Relaxed structures from a DFT study of interstitial H near the interface of nitrided SiO2 on 4H-SiC(11-20)

They can include metastable forms and reference structures, such as a clean host or a free molecule. Learned potentials proposed many of the starting structures, and made any amorphous part.

A periodic cell (C68H5N12O60Si107, net moment 1 μB), relaxed in r2SCAN:
252
Lattice="10.6618 0 0 0 10.0772 0 0.2082 1.0451 27.3764" pbc="T T T"
C 2.72 2.133 0.547
Si 2.632 0.174 0.59
Si 0.945 2.884 0.627
Si 8.016 0.404 0.722
Si 9.946 5.391 0.674
Si 6.197 7.819 0.703
C 6.303 9.69 0.693
Si 6.27 2.859 0.767
N 0.869 4.648 0.844
Si 4.585 5.294 0.762
Si 0.931 7.847 0.766
N 1.002 9.61 0.845
N 7.854 2.156 0.901
N 6.209 4.611 0.892
N 4.622 7.045 0.898
N 10.006 7.141 0.894
C 0.038 2.133 2.125
C 8.933 4.672 2.117
C 7.203 7.178 2.146
C 3.615 9.661 2.121
Si 0.073 0.244 2.166
Si 5.375 0.257 2.193
C 5.355 2.135 2.221
Si 3.578 2.748 2.193
Si 8.91 2.782 2.17
C 3.567 4.66 2.192
Si 1.809 5.281 2.194
Si 7.167 5.292 2.189
C 1.869 7.16 2.216
Si 3.643 7.755 2.203
Si 8.977 7.804 2.176
C 8.96 9.705 2.153
Si 2.715 0.216 3.706
Si 8.068 0.253 3.731
C 2.674 2.109 3.718
C 8.067 2.154 3.746
Si 0.91 2.756 3.717
H 4.49 3.407 3.731
C 0.931 4.65 3.744
Si 9.817 5.287 3.723
C 9.826 7.188 3.746
Si 6.296 7.801 3.729
C 0.933 9.689 3.736
C 6.285 9.693 3.725
Si 6.269 2.772 3.76
C 6.305 4.68 3.755
Si 4.491 5.272 3.758
C 4.514 7.182 3.761
Si 0.952 7.798 3.751
Si 0.059 0.245 5.28
Si 5.394 0.235 5.272
C 0.048 2.138 5.274
C 5.393 2.124 5.302
Si 3.603 2.76 5.265
Si 8.937 2.766 5.287
C 3.59 4.664 5.308
C 8.939 4.656 5.273
Si 1.817 5.282 5.285
Si 7.168 5.292 5.292
C 1.836 7.178 5.285
C 7.173 7.184 5.276
Si 3.618 7.799 5.288
Si 8.948 7.806 5.284
C 3.612 9.689 5.262
C 8.943 9.694 5.275
C 2.716 2.138 6.819
C 8.05 2.142 6.829
Si 0.94 2.762 6.815
Si 6.273 2.765 6.829
C 0.938 4.65 6.824
C 6.273 4.655 6.826
Si 4.495 5.286 6.832
Si 9.828 5.285 6.817
C 4.503 7.181 6.829
C 9.834 7.179 6.82
Si 0.949 7.803 6.82
Si 6.28 7.804 6.814
C 0.946 9.691 6.825
C 6.278 9.689 6.814
Si 2.722 10.323 6.812
Si 8.055 10.325 6.817
C 7.171 7.179 8.348
Si 5.388 10.325 8.349
C 5.381 2.142 8.357
C 10.715 2.138 8.358
Si 3.604 2.764 8.363
Si 8.938 2.763 8.368
C 3.606 4.653 8.365
C 8.938 4.652 8.358
Si 1.829 5.283 8.359
Si 7.164 5.286 8.361
C 1.839 7.178 8.352
Si 3.614 7.805 8.364
Si 8.947 7.802 8.355
C 3.61 9.694 8.357
C 8.944 9.691 8.357
Si 10.721 10.322 8.37
C 2.713 2.14 9.912
C 8.044 2.14 9.909
Si 0.933 2.758 9.902
Si 6.266 2.768 9.892
C 0.939 4.648 9.896
C 6.273 4.656 9.898
Si 4.498 5.286 9.898
Si 9.824 5.279 9.899
C 4.51 7.183 9.903
C 9.84 7.175 9.888
Si 0.956 7.799 9.89
Si 6.287 7.805 9.884
C 0.948 9.689 9.921
C 6.279 9.693 9.88
Si 2.724 10.321 9.907
Si 8.057 10.323 9.898
C 10.705 2.133 11.44
C 5.383 2.152 11.423
C 8.925 4.645 11.445
C 3.619 4.661 11.435
Si 1.833 5.272 11.428
Si 7.152 5.291 11.437
C 1.85 7.179 11.414
C 7.179 7.187 11.415
Si 3.631 7.804 11.447
Si 8.966 7.804 11.424
C 8.941 9.696 11.44
Si 5.4 10.328 11.412
Si 3.593 2.769 11.455
Si 8.921 2.751 11.462
C 3.612 9.701 11.454
Si 10.719 10.313 11.474
C 2.667 2.149 13.038
C 8.02 2.13 13.04
Si 0.892 2.726 13.01
Si 6.252 2.775 12.98
C 0.932 4.63 12.975
C 6.266 4.665 13.015
Si 4.482 5.294 12.997
Si 9.845 5.287 12.957
C 4.554 7.177 13.014
C 9.889 7.175 12.956
Si 0.997 7.793 12.971
Si 6.32 7.802 12.974
C 6.294 9.697 12.951
Si 2.707 10.341 13.004
Si 8.071 10.303 13.009
C 0.952 9.681 13.076
N 2.015 7.11 14.238
N 10.576 2.008 14.325
N 5.225 2.147 14.258
N 3.493 4.63 14.312
N 7.324 7.143 14.274
N 9.011 9.583 14.347
Si 1.882 5.375 14.41
Si 8.937 7.821 14.436
Si 5.349 10.46 14.371
Si 8.992 2.769 14.537
Si 3.643 2.877 14.469
C 8.998 4.672 14.544
Si 7.241 5.383 14.464
Si 3.59 7.825 14.478
C 3.651 9.691 14.481
Si 10.6 10.332 14.563
H 3.141 10.046 15.387
O 6.351 10.117 15.581
O 0.918 5.158 15.729
O 9.644 7.114 15.747
H 8.412 2.275 15.805
O 6.46 4.932 15.806
Si 9.978 5.503 15.915
O 4.183 7.32 15.904
O 3.143 2.523 15.996
O 0.444 9.896 16.079
O 4.153 4.683 17.128
Si 5.737 5.049 17.228
Si 6.395 10.015 17.163
Si 3.333 3.321 17.414
O 9.535 5.054 17.407
Si 4.637 7.595 17.428
O 5.136 9.119 17.623
O 7.775 9.333 17.587
Si 0.531 9.972 17.712
O 6.413 1.411 17.776
O 5.839 6.564 17.767
O 0.384 1.445 18.118
O 1.897 3.577 18.081
O 6.406 3.998 18.249
O 1.956 9.439 18.264
O 4.219 2.502 18.508
O 3.422 7.335 18.46
O 10.081 9.143 18.569
Si 5.828 2.563 18.715
Si 0.939 2.659 19.009
Si 9.869 5.021 18.987
Si 8.527 9.278 19.009
O 0.429 6.044 19.31
Si 2.743 8.509 19.338
O 10.318 3.536 19.444
O 7.886 8.019 19.793
O 8.613 5.488 19.908
O 8.265 10.585 19.942
O 3.942 9.313 20.059
O 6.304 2.327 20.224
O 1.809 2.146 20.268
O 1.782 7.91 20.497
Si 0.657 6.787 20.737
Si 8.429 6.862 20.768
Si 7.206 1.201 20.962
O 9.897 7.401 21.23
Si 4.559 9.777 21.474
O 6.144 10.144 21.455
Si 2.346 1.828 21.743
O 3.744 1.038 21.84
O 1.036 5.708 21.892
O 7.46 6.626 22.03
O 8.056 1.958 22.119
O 1.173 0.965 22.466
O 4.3 8.582 22.532
O 2.639 3.165 22.615
O 9.685 4.11 22.637
O 7.004 4.217 22.934
Si 8.328 3.275 23.033
Si 0.182 5.152 23.156
Si 6.837 5.793 23.288
O 5.301 6.304 23.552
Si 4.938 7.881 23.836
O 10.176 6.362 23.965
O 6.391 8.533 24.05
Si 1.022 10.839 24.063
Si 2.316 3.39 24.185
O 1.206 4.545 24.241
O 10.134 10.717 24.432
O 1.91 9.584 24.517
O 8.587 2.789 24.564
O 7.686 5.983 24.665
O 1.648 2.057 24.811
O 8.886 8.26 25.037
O 7.559 10.525 25.01
O 3.606 3.743 25.074
Si 9.095 6.66 25.107
O 4.008 8.22 25.131
Si 8.895 1.334 25.188
Si 7.431 8.936 25.19
Si 2.85 9.172 25.765
Si 4.044 3.995 26.606
O 9.532 6.127 26.573
O 6.908 8.397 26.616
O 3.393 10.491 26.607
O 9.172 1.318 26.775
O 5.599 3.48 26.816
H 0.404 3.62 26.772
O 4.116 5.624 26.827
O 1.886 8.37 26.791
H 5.97 11.085 27.181

A periodic cell (C68H5N12O60Si107, net moment 1 μB), relaxed in r2SCAN:
252
Lattice="10.6618 0 0 0 10.0772 0 0.2082 1.0451 27.3764" pbc="T T T"
Si 2.622 0.161 0.596
C 2.704 2.12 0.573
Si 0.929 2.877 0.643
Si 8.026 0.435 0.727
Si 9.93 5.391 0.68
Si 6.255 7.915 0.74
C 6.313 9.758 0.708
Si 6.258 2.873 0.776
N 6.261 4.624 0.813
N 4.698 7.093 0.782
Si 0.922 7.836 0.77
N 7.849 2.173 0.912
N 0.847 4.637 0.859
N 9.997 7.139 0.905
N 0.993 9.599 0.854
H 3.941 4.927 1.48
C 0.026 2.126 2.14
C 8.912 4.681 2.128
Si 3.675 7.708 2.135
C 3.619 9.641 2.112
Si 0.068 0.236 2.175
Si 5.365 0.283 2.201
C 5.332 2.167 2.243
Si 3.549 2.709 2.23
Si 8.898 2.792 2.183
Si 1.758 5.257 2.233
Si 7.135 5.303 2.17
C 1.881 7.136 2.199
C 7.205 7.194 2.168
Si 8.979 7.805 2.19
C 8.956 9.707 2.156
C 3.462 4.562 2.364
Si 2.711 0.191 3.71
Si 8.059 0.251 3.734
C 2.671 2.082 3.747
Si 0.9 2.741 3.733
C 6.264 4.66 3.736
Si 9.792 5.282 3.736
C 4.513 7.157 3.731
Si 0.961 7.783 3.746
Si 6.288 7.798 3.735
C 0.929 9.672 3.739
C 6.274 9.694 3.727
C 8.049 2.153 3.752
Si 6.257 2.77 3.761
C 0.889 4.636 3.773
Si 4.473 5.259 3.776
C 9.829 7.182 3.752
Si 0.051 0.23 5.283
Si 5.384 0.235 5.272
C 5.369 2.131 5.288
C 10.694 2.123 5.282
Si 3.584 2.739 5.282
Si 8.922 2.758 5.293
C 3.588 4.631 5.309
C 8.913 4.648 5.279
Si 1.809 5.263 5.293
Si 7.143 5.281 5.281
C 1.835 7.16 5.284
C 7.165 7.175 5.275
Si 3.614 7.782 5.27
Si 8.942 7.797 5.285
C 3.608 9.669 5.262
C 8.934 9.685 5.277
C 2.704 2.122 6.827
C 8.035 2.132 6.832
Si 0.927 2.748 6.821
Si 6.257 2.756 6.824
C 0.926 4.637 6.83
C 6.259 4.644 6.823
Si 4.481 5.267 6.833
Si 9.814 5.274 6.819
C 4.495 7.164 6.818
C 9.827 7.169 6.821
Si 0.943 7.788 6.818
Si 6.27 7.793 6.812
C 0.938 9.677 6.826
C 6.267 9.682 6.812
Si 2.713 10.305 6.813
Si 8.044 10.315 6.819
C 7.162 7.169 8.346
Si 5.379 10.314 8.349
C 5.37 2.131 8.357
C 10.703 2.126 8.362
Si 3.593 2.751 8.368
Si 8.926 2.752 8.37
C 3.595 4.641 8.37
C 8.927 4.641 8.36
Si 1.818 5.27 8.363
Si 7.153 5.276 8.357
C 1.831 7.165 8.352
Si 3.606 7.791 8.358
Si 8.938 7.792 8.355
C 3.602 9.681 8.358
C 8.935 9.681 8.359
Si 10.712 10.309 8.371
C 2.703 2.128 9.916
C 8.034 2.13 9.912
Si 0.923 2.747 9.905
Si 6.257 2.757 9.891
C 0.929 4.636 9.9
C 6.264 4.646 9.897
Si 4.489 5.275 9.899
Si 9.814 5.269 9.9
C 4.502 7.172 9.9
C 9.832 7.164 9.888
Si 0.949 7.788 9.89
Si 6.279 7.795 9.883
C 0.94 9.677 9.922
C 6.271 9.683 9.88
Si 2.716 10.309 9.908
Si 8.049 10.313 9.9
C 5.375 2.143 11.424
C 10.697 2.123 11.443
C 8.916 4.635 11.447
C 3.612 4.651 11.437
Si 1.825 5.262 11.43
Si 7.144 5.281 11.435
C 1.843 7.169 11.414
C 7.171 7.177 11.414
Si 3.624 7.794 11.445
Si 8.959 7.794 11.424
C 8.934 9.686 11.442
Si 5.393 10.318 11.412
Si 8.913 2.741 11.463
Si 3.585 2.759 11.457
C 3.605 9.69 11.455
Si 10.712 10.303 11.476
C 2.66 2.139 13.041
C 8.013 2.121 13.043
Si 0.884 2.717 13.012
Si 6.245 2.767 12.98
C 0.925 4.621 12.977
C 6.26 4.656 13.015
Si 4.475 5.285 12.997
Si 9.838 5.278 12.958
C 4.548 7.168 13.012
C 9.883 7.166 12.957
Si 0.991 7.784 12.972
Si 6.314 7.793 12.973
C 6.288 9.688 12.952
Si 2.701 10.332 13.005
Si 8.066 10.294 13.011
C 0.946 9.672 13.078
N 2.009 7.102 14.239
N 10.569 2.001 14.327
N 5.218 2.139 14.258
N 3.486 4.622 14.314
N 7.318 7.135 14.274
N 9.007 9.575 14.35
Si 1.876 5.366 14.411
Si 8.931 7.813 14.436
Si 5.344 10.452 14.371
Si 8.985 2.761 14.539
Si 3.637 2.869 14.47
C 8.992 4.664 14.546
Si 7.236 5.375 14.462
Si 3.586 7.817 14.477
C 3.647 9.682 14.482
Si 10.596 10.325 14.565
H 3.136 10.037 15.388
O 6.35 10.116 15.58
O 0.912 5.151 15.73
O 9.638 7.108 15.747
H 8.406 2.267 15.807
O 6.458 4.923 15.806
Si 9.972 5.497 15.916
O 4.186 7.315 15.902
O 3.141 2.518 16
O 0.447 9.897 16.082
O 4.155 4.682 17.127
Si 5.738 5.046 17.228
Si 6.4 10.016 17.161
Si 3.333 3.322 17.414
O 9.529 5.054 17.41
Si 4.642 7.593 17.424
O 5.144 9.115 17.622
O 7.785 9.344 17.584
Si 0.543 9.98 17.715
O 6.409 1.411 17.776
O 5.843 6.562 17.765
O 0.393 1.452 18.12
O 1.898 3.588 18.078
O 6.406 3.998 18.253
O 1.97 9.453 18.269
O 4.217 2.504 18.51
O 3.425 7.337 18.456
O 10.092 9.151 18.571
Si 5.826 2.564 18.716
Si 0.945 2.67 19.01
Si 9.87 5.027 18.989
Si 8.538 9.29 19.006
O 0.43 6.053 19.305
Si 2.757 8.514 19.338
O 10.322 3.544 19.448
O 7.899 8.031 19.789
O 8.618 5.497 19.916
O 8.275 10.597 19.939
O 3.965 9.301 20.065
O 6.303 2.326 20.225
O 1.823 2.166 20.266
O 1.792 7.917 20.494
Si 0.667 6.793 20.731
Si 8.44 6.877 20.769
Si 7.216 1.21 20.962
O 9.91 7.408 21.231
Si 4.578 9.78 21.477
O 6.163 10.148 21.465
Si 2.362 1.837 21.737
O 3.755 1.04 21.829
O 1.055 5.712 21.88
O 7.467 6.662 22.034
O 8.066 1.973 22.115
O 1.181 0.979 22.451
O 4.327 8.596 22.549
O 2.667 3.166 22.619
O 9.705 4.115 22.619
O 7.02 4.241 22.91
Si 8.341 3.296 23.019
Si 0.203 5.152 23.144
Si 6.85 5.812 23.281
O 5.311 6.314 23.549
Si 4.934 7.883 23.86
O 10.197 6.358 23.956
Si 1.016 10.853 24.046
Si 2.329 3.387 24.187
O 1.225 4.547 24.231
O 6.364 8.54 24.157
O 10.129 10.755 24.415
O 1.882 9.584 24.501
O 8.591 2.832 24.56
O 7.702 5.993 24.657
O 1.65 2.058 24.804
O 8.914 8.273 24.964
O 7.576 10.56 24.972
O 3.606 3.723 25.1
Si 9.114 6.674 25.089
O 3.95 8.198 25.122
Si 8.901 1.377 25.181
Si 7.485 8.975 25.199
Si 2.811 9.176 25.756
Si 4.021 3.98 26.64
O 9.534 6.155 26.564
O 3.363 10.493 26.594
O 7.126 8.51 26.702
O 9.167 1.346 26.769
O 5.584 3.488 26.828
H 0.399 3.609 26.782
O 1.853 8.369 26.779
O 4.053 5.608 26.865
H 5.978 1.045 27.187
Si 5.308 6.626 27.233

A periodic cell (C68H5N12O60Si107, net moment 1 μB), relaxed in r2SCAN:
252
Lattice="10.6618 0 0 0 10.0772 0 0.2082 1.0451 27.3764" pbc="T T T"
Si 2.65 0.192 0.604
C 2.728 2.142 0.574
Si 0.962 2.897 0.64
Si 10.023 5.407 0.611
Si 8.014 0.429 0.716
Si 6.156 7.903 0.663
C 6.282 9.755 0.68
Si 6.25 2.847 0.795
N 0.941 4.66 0.833
Si 4.57 5.312 0.793
Si 0.971 7.867 0.767
N 1.022 9.627 0.848
N 7.845 2.174 0.9
N 6.182 4.598 0.863
N 4.615 7.066 0.907
N 10.051 7.163 0.872
Si 7.533 5.538 1.352
C 0.041 2.144 2.131
C 9.003 4.662 2.067
C 7.218 7.233 2.06
Si 9.004 7.844 2.143
C 3.618 9.668 2.138
C 8.969 9.732 2.143
Si 0.083 0.261 2.165
Si 5.37 0.275 2.209
Si 3.576 2.754 2.215
Si 8.909 2.794 2.168
C 3.586 4.651 2.239
Si 1.825 5.284 2.211
C 1.879 7.166 2.228
Si 3.644 7.763 2.221
C 5.338 2.156 2.263
H 6.728 4.958 3.092
Si 2.711 0.222 3.717
Si 8.065 0.252 3.728
C 2.682 2.123 3.736
C 8.05 2.158 3.745
Si 0.905 2.763 3.725
C 0.917 4.656 3.748
Si 9.795 5.293 3.701
C 9.813 7.195 3.728
Si 6.303 7.764 3.708
C 0.93 9.693 3.739
C 6.285 9.675 3.722
Si 6.245 2.732 3.802
Si 4.448 5.268 3.802
C 4.514 7.166 3.769
Si 0.947 7.799 3.753
C 6.17 4.585 3.939
Si 0.049 0.241 5.282
Si 5.382 0.215 5.279
C 5.357 2.102 5.315
C 10.698 2.136 5.277
Si 3.58 2.743 5.291
Si 8.924 2.764 5.287
C 3.563 4.634 5.319
C 8.919 4.654 5.266
Si 1.796 5.272 5.296
Si 7.144 5.271 5.349
C 1.826 7.169 5.289
C 7.166 7.163 5.27
Si 3.609 7.79 5.294
Si 8.937 7.798 5.276
C 3.6 9.676 5.269
C 8.934 9.688 5.274
C 2.697 2.126 6.832
C 8.034 2.134 6.83
Si 6.253 2.749 6.84
Si 0.921 2.754 6.824
C 0.916 4.642 6.833
Si 4.475 5.269 6.845
Si 9.81 5.279 6.817
C 4.49 7.166 6.834
C 9.821 7.173 6.817
Si 0.936 7.795 6.823
Si 6.268 7.789 6.813
C 0.933 9.683 6.828
C 6.268 9.674 6.818
Si 2.708 10.31 6.82
Si 8.043 10.315 6.818
C 6.253 4.64 6.871
C 5.364 2.127 8.369
C 10.697 2.128 8.364
Si 3.588 2.752 8.375
Si 8.921 2.754 8.371
C 3.586 4.641 8.377
C 8.922 4.643 8.362
Si 1.811 5.273 8.367
Si 7.147 5.274 8.385
C 1.825 7.168 8.357
C 7.158 7.167 8.351
Si 3.601 7.793 8.369
Si 8.933 7.793 8.355
C 3.596 9.681 8.364
C 8.931 9.682 8.36
Si 5.375 10.311 8.355
Si 10.707 10.312 8.374
C 2.697 2.129 9.921
C 8.029 2.131 9.914
Si 0.917 2.748 9.909
Si 6.251 2.756 9.902
C 0.923 4.638 9.903
C 6.257 4.645 9.916
Si 4.483 5.275 9.908
Si 9.809 5.27 9.902
C 4.497 7.172 9.908
C 9.826 7.166 9.889
Si 0.942 7.79 9.894
Si 6.274 7.795 9.888
C 0.934 9.679 9.925
C 6.266 9.682 9.885
Si 2.71 10.31 9.914
Si 8.044 10.313 9.902
C 5.368 2.142 11.432
C 10.691 2.124 11.446
C 8.911 4.636 11.449
C 3.605 4.651 11.444
Si 1.82 5.263 11.434
Si 7.138 5.281 11.447
C 1.837 7.17 11.418
C 7.166 7.177 11.419
Si 8.953 7.795 11.427
C 8.929 9.686 11.444
Si 5.386 10.318 11.418
Si 8.907 2.741 11.466
Si 3.579 2.759 11.464
Si 3.618 7.794 11.452
C 3.599 9.691 11.46
Si 10.706 10.304 11.479
C 2.654 2.14 13.046
C 8.007 2.121 13.045
Si 0.878 2.718 13.015
Si 6.238 2.767 12.986
C 0.919 4.621 12.98
C 6.253 4.656 13.024
Si 4.469 5.285 13.004
Si 9.833 5.279 12.959
C 4.542 7.168 13.017
C 9.877 7.166 12.959
Si 0.985 7.784 12.976
Si 6.308 7.793 12.978
C 6.282 9.688 12.956
Si 2.695 10.332 13.011
Si 8.059 10.294 13.013
C 0.94 9.673 13.081
N 2.004 7.102 14.243
N 10.562 2.002 14.328
N 5.212 2.139 14.264
N 3.48 4.622 14.319
N 7.312 7.135 14.278
Si 1.87 5.367 14.415
Si 8.926 7.813 14.439
N 9 9.575 14.351
Si 5.338 10.453 14.376
Si 8.979 2.762 14.54
Si 3.631 2.87 14.476
C 8.986 4.664 14.544
Si 7.231 5.375 14.467
Si 3.58 7.817 14.482
C 3.641 9.683 14.488
Si 10.588 10.326 14.566
H 3.131 10.037 15.394
O 6.348 10.118 15.582
O 0.906 5.149 15.732
O 9.633 7.105 15.75
H 8.399 2.269 15.809
O 6.455 4.921 15.811
Si 9.965 5.493 15.914
O 4.183 7.315 15.905
O 3.137 2.518 16.006
O 0.433 9.9 16.083
O 4.152 4.681 17.134
Si 5.735 5.046 17.233
Si 6.4 10.017 17.163
Si 3.332 3.32 17.42
O 9.515 5.034 17.4
Si 4.643 7.594 17.426
O 5.144 9.117 17.622
O 7.783 9.341 17.585
Si 0.532 9.979 17.715
O 6.413 1.411 17.779
O 5.843 6.563 17.767
O 0.386 1.449 18.131
O 1.899 3.582 18.089
O 6.405 3.998 18.256
O 1.964 9.449 18.251
O 4.219 2.501 18.514
O 3.429 7.341 18.459
O 10.086 9.146 18.574
Si 5.828 2.564 18.719
Si 0.943 2.665 19.02
Si 9.866 5.023 18.976
Si 8.53 9.282 19.01
O 0.423 6.061 19.268
Si 2.752 8.523 19.327
O 10.323 3.547 19.452
O 7.881 8.026 19.792
O 8.614 5.493 19.9
O 8.271 10.591 19.942
O 3.946 9.329 20.054
O 6.307 2.332 20.228
O 1.815 2.158 20.28
O 1.786 7.922 20.479
Si 0.663 6.795 20.696
Si 8.435 6.867 20.761
Si 7.212 1.207 20.962
O 9.908 7.411 21.198
Si 4.566 9.783 21.47
O 6.151 10.15 21.453
O 3.75 1.041 21.848
Si 2.358 1.841 21.753
O 1.05 5.697 21.831
O 7.482 6.626 22.034
O 8.065 1.965 22.116
O 1.183 0.983 22.478
O 4.315 8.576 22.52
O 2.656 3.176 22.627
O 9.696 4.122 22.61
Si 8.348 3.283 23.025
O 7.022 4.223 22.951
Si 0.191 5.175 23.106
Si 6.87 5.802 23.303
O 5.334 6.312 23.575
Si 4.973 7.896 23.826
O 10.179 6.425 23.852
O 6.439 8.54 23.992
Si 1.042 10.858 24.076
Si 2.307 3.422 24.189
O 1.201 4.585 24.213
O 1.957 9.621 24.526
O 10.159 10.703 24.451
O 8.634 2.799 24.552
O 7.74 5.993 24.671
O 1.633 2.094 24.821
O 7.581 10.544 24.975
O 3.585 3.778 25.096
Si 9.163 6.678 25.066
O 4.062 8.263 25.128
O 8.899 8.271 25.088
Si 8.918 1.342 25.181
Si 7.441 8.956 25.161
Si 2.898 9.203 25.77
O 9.762 6.1 26.453
Si 4.03 4.014 26.628
O 6.817 8.47 26.562
O 3.427 10.526 26.618
O 9.168 1.331 26.772
O 5.576 3.477 26.84
H 0.428 3.632 26.782
O 1.94 8.395 26.796
O 4.09 5.641 26.863
H 5.954 1.108 27.182
